Relaxed crystal structures

Tm4ZrN5 (C2/m), relaxed in r2SCAN:
{"group": "C2/m", "cell": {"a": 11.1, "b": 3.341, "c": 8.202, "beta": 119.59}, "sites": [["Zr", "2a", 0, 0, 0], ["Tm", "4i", 0.1995, 0, 0.8008], ["Tm", "4i", 0.3998, 0, 0.6], ["N", "4i", 0.1952, 0, 0.291], ["N", "4i", 0.5952, 0, 0.9044], ["N", "2c", 0, 0, 0.5]]}
